Relaxed structures from a DFT study of CN adsorbed on Al/Ni-terminated NiAl(110)

They can include metastable forms and reference structures, such as a clean host or a free molecule. Learned potentials proposed many of the starting structures, and made any amorphous part.

A slab (Al32CNNi32), relaxed in rev-vdW-DF2 with the first 32 atoms held:
66
Lattice="9.9787 0 0 -3.3262 9.408 0 0 0 20" pbc="T T F"
Ni 0 0 6
Al 2.495 0 6
Ni 4.989 0 6
Al 7.484 0 6
Al -0.832 2.352 6
Ni 1.663 2.352 6
Al 4.158 2.352 6
Ni 6.652 2.352 6
Ni -1.663 4.704 6
Al 0.832 4.704 6
Ni 3.326 4.704 6
Al 5.821 4.704 6
Al -2.495 7.056 6
Ni 0 7.056 6
Al 2.495 7.056 6
Ni 4.989 7.056 6
Al 0.832 1.176 8.037
Ni 3.326 1.176 8.037
Al 5.821 1.176 8.037
Ni 8.316 1.176 8.037
Ni 0 3.528 8.037
Al 2.495 3.528 8.037
Ni 4.989 3.528 8.037
Al 7.484 3.528 8.037
Al -0.832 5.88 8.037
Ni 1.663 5.88 8.037
Al 4.158 5.88 8.037
Ni 6.653 5.88 8.037
Ni -1.663 8.232 8.037
Al 0.832 8.232 8.037
Ni 3.326 8.232 8.037
Al 5.821 8.232 8.037
Al 2.491 0.004 10.041
Al 7.473 0 10.035
Ni 9.964 0.021 10.018
Al 4.146 2.33 10.046
Al -0.834 2.361 10.036
Ni 1.638 2.354 10.012
Al 0.828 4.711 10.046
Al 2.497 7.044 10.04
Al -2.478 7.084 10.024
Ni 0.012 7.054 10.015
Ni 1.664 9.382 10.014
Ni 6.657 2.383 10.082
Ni 3.352 4.688 10.091
Al 5.819 4.706 10.124
Ni 8.276 4.702 10.102
Ni 4.991 7.045 10.062
Ni 8.302 1.178 11.94
Ni 3.285 1.131 11.98
Ni -0.006 3.543 11.963
Ni 1.667 5.891 11.979
Ni 6.758 6.136 12.04
Ni 3.319 8.219 11.961
Ni -1.649 8.281 11.973
Al 5.799 1.113 12.125
Ni 4.757 3.353 12.08
Al 0.811 1.19 12.173
Al 2.397 3.502 12.169
Al 7.581 3.469 12.234
Al -0.791 5.916 12.157
Al 4.131 5.916 12.17
Al 0.826 8.229 12.172
Al 5.807 8.328 12.158
C 5.713 4.872 13.032
N 6.171 3.821 13.552

A slab (Al32CNNi32), relaxed in rev-vdW-DF2 with the first 32 atoms held:
66
Lattice="9.9787 0 0 -3.3262 9.408 0 0 0 20" pbc="T T F"
Ni 0 0 6
Al 2.495 0 6
Ni 4.989 0 6
Al 7.484 0 6
Al -0.832 2.352 6
Ni 1.663 2.352 6
Al 4.158 2.352 6
Ni 6.652 2.352 6
Ni -1.663 4.704 6
Al 0.832 4.704 6
Ni 3.326 4.704 6
Al 5.821 4.704 6
Al -2.495 7.056 6
Ni 0 7.056 6
Al 2.495 7.056 6
Ni 4.989 7.056 6
Al 0.832 1.176 8.037
Ni 3.326 1.176 8.037
Al 5.821 1.176 8.037
Ni 8.316 1.176 8.037
Ni 0 3.528 8.037
Al 2.495 3.528 8.037
Ni 4.989 3.528 8.037
Al 7.484 3.528 8.037
Al -0.832 5.88 8.037
Ni 1.663 5.88 8.037
Al 4.158 5.88 8.037
Ni 6.653 5.88 8.037
Ni -1.663 8.232 8.037
Al 0.832 8.232 8.037
Ni 3.326 8.232 8.037
Al 5.821 8.232 8.037
Ni 0.015 0.002 10.019
Al 2.492 0.002 10.043
Ni 1.666 2.337 10.019
Al 4.161 2.353 10.035
Ni 6.654 2.362 10.021
Al 5.829 4.699 10.045
Ni 8.307 4.699 10.021
Al 7.484 7.052 10.035
Al 7.493 0.011 10.054
Al -0.83 2.351 10.052
Al 0.824 4.692 10.054
Ni 3.33 4.731 10.08
Ni 4.966 7.044 10.08
Ni 0.024 7.063 10.077
Al 2.495 7.056 10.059
Ni 1.664 9.383 10.078
Ni 3.322 1.203 11.957
Ni 8.34 1.2 11.984
Ni -0.014 3.497 11.984
Ni 5.003 3.501 11.964
Ni 1.619 5.8 11.994
Ni 6.683 5.877 11.964
Ni -1.69 8.227 11.957
Ni 3.387 8.299 11.994
Al 5.835 1.201 12.139
Al 2.49 3.486 12.132
Al -0.85 5.858 12.139
Al 5.859 8.25 12.132
Al 0.835 1.173 12.173
Al 7.489 3.525 12.175
Al 4.282 5.793 12.216
Al 0.707 8.32 12.201
C 2.06 7.365 13.3
N 3.055 6.657 13.487

A slab (Al32CNNi32), relaxed in rev-vdW-DF2 with the first 32 atoms held:
66
Lattice="9.9787 0 0 -3.3262 9.408 0 0 0 20" pbc="T T F"
Ni 0 0 6
Al 2.495 0 6
Ni 4.989 0 6
Al 7.484 0 6
Al -0.832 2.352 6
Ni 1.663 2.352 6
Al 4.158 2.352 6
Ni 6.652 2.352 6
Ni -1.663 4.704 6
Al 0.832 4.704 6
Ni 3.326 4.704 6
Al 5.821 4.704 6
Al -2.495 7.056 6
Ni 0 7.056 6
Al 2.495 7.056 6
Ni 4.989 7.056 6
Al 0.832 1.176 8.037
Ni 3.326 1.176 8.037
Al 5.821 1.176 8.037
Ni 8.316 1.176 8.037
Ni 0 3.528 8.037
Al 2.495 3.528 8.037
Ni 4.989 3.528 8.037
Al 7.484 3.528 8.037
Al -0.832 5.88 8.037
Ni 1.663 5.88 8.037
Al 4.158 5.88 8.037
Ni 6.653 5.88 8.037
Ni -1.663 8.232 8.037
Al 0.832 8.232 8.037
Ni 3.326 8.232 8.037
Al 5.821 8.232 8.037
Ni 1.687 2.346 10.018
Al -0.812 2.377 10.024
Al 4.166 2.353 10.036
Al 0.836 4.702 10.041
Ni 3.335 4.683 10.012
Al 5.828 4.702 10.046
Ni 8.309 4.715 10.015
Ni -0.026 7.049 10.013
Al 2.478 7.038 10.046
Al 7.472 7.054 10.04
Al -0.828 9.399 10.035
Ni 5.016 0.016 10.082
Ni 6.663 2.314 10.103
Ni 4.966 7.076 10.091
Al 4.16 9.407 10.125
Ni 6.641 9.406 10.061
Ni 3.332 1.165 11.941
Ni 8.521 1.36 12.038
Ni 5.003 3.527 11.964
Ni 0.04 3.559 11.974
Ni 1.634 5.827 11.98
Ni 6.66 5.888 11.977
Ni -1.673 8.222 11.959
Ni 3.236 7.958 12.078
Al 0.778 8.191 12.125
Al 0.926 1.196 12.158
Al 5.731 1.246 12.236
Al 2.513 3.514 12.174
Al 7.503 3.579 12.156
Al 4.164 5.781 12.168
Al -0.834 5.874 12.173
Al 5.865 8.219 12.169
C 4.357 9.358 13.033
N 6.542 0.038 13.556
